Relaxed crystal structures

K2Na4Be2O5 (P42/mnm), relaxed in r2SCAN:
{"group": "P4_2/mnm", "cell": {"a": 5.923, "c": 9.948}, "sites": [["K", "4f", 0.32, 0.32, 0], ["Na", "4d", 0, 0.5, 0.25], ["Na", "4e", 0, 0, 0.2256], ["Be", "4g", 0.1873, 0.8127, 0], ["O", "2a", 0, 0, 0], ["O", "8j", 0.2257, 0.2257, 0.3619]]}

K5Te3 (I4/m), relaxed in r2SCAN:
{"group": "I4/m", "cell": {"a": 13.737, "c": 6.459}, "sites": [["K", "4d", 0, 0.5, 0.25], ["K", "8h", 0.0883, 0.2188, 0], ["K", "8h", 0.2753, 0.4089, 0], ["Te", "4e", 0, 0, 0.2822], ["Te", "8h", 0.1551, 0.656, 0]]}
